Relaxed structures: Li2CaAg2As2

In Li2CaAg2As2, every As atom was replaced by P, Sb or Bi. Each began in the structure of Li2CaAg2As2, and the atoms and the lattice relaxed within its symmetry.

Li2CaAg2P2 (R-3m), relaxed in PBEsol (VASP):
{"group": "R-3m", "cell": {"a": 4.259, "c": 22.525}, "sites": [["Ag", "6c", 0, 0, 0.4297], ["Ca", "3a", 0, 0, 0], ["Li", "6c", 0, 0, 0.1405], ["P", "6c", 0, 0, 0.2528]]}

Li2CaAg2Sb2 (R-3m), relaxed in PBEsol (VASP):
{"group": "R-3m", "cell": {"a": 4.609, "c": 24.021}, "sites": [["Ag", "6c", 0, 0, 0.4367], ["Ca", "3a", 0, 0, 0], ["Li", "6c", 0, 0, 0.1388], ["Sb", "6c", 0, 0, 0.2555]]}

Li2CaAg2Bi2 (R-3m), relaxed in PBEsol (VASP):
{"group": "R-3m", "cell": {"a": 4.71, "c": 24.368}, "sites": [["Ag", "6c", 0, 0, 0.4406], ["Bi", "6c", 0, 0, 0.258], ["Ca", "3a", 0, 0, 0], ["Li", "6c", 0, 0, 0.1395]]}

Li2CaAg2Sb2 (R-3m), held on the lattice of Li2CaAg2As2, relaxed in r2SCAN (VASP):
{"group": "R-3m", "cell": {"a": 4.445, "c": 23.072}, "sites": [["Ag", "6c", 0, 0, 0.4382], ["Ca", "3a", 0, 0, 0], ["Li", "6c", 0, 0, 0.1388], ["Sb", "6c", 0, 0, 0.2567]]}

Li2CaAg2Sb2 (R-3m), held on the lattice of Li2CaAg2As2, relaxed in PBEsol (VASP):
{"group": "R-3m", "cell": {"a": 4.39, "c": 22.841}, "sites": [["Ag", "6c", 0, 0, 0.4387], ["Ca", "3a", 0, 0, 0], ["Li", "6c", 0, 0, 0.1402], ["Sb", "6c", 0, 0, 0.2588]]}
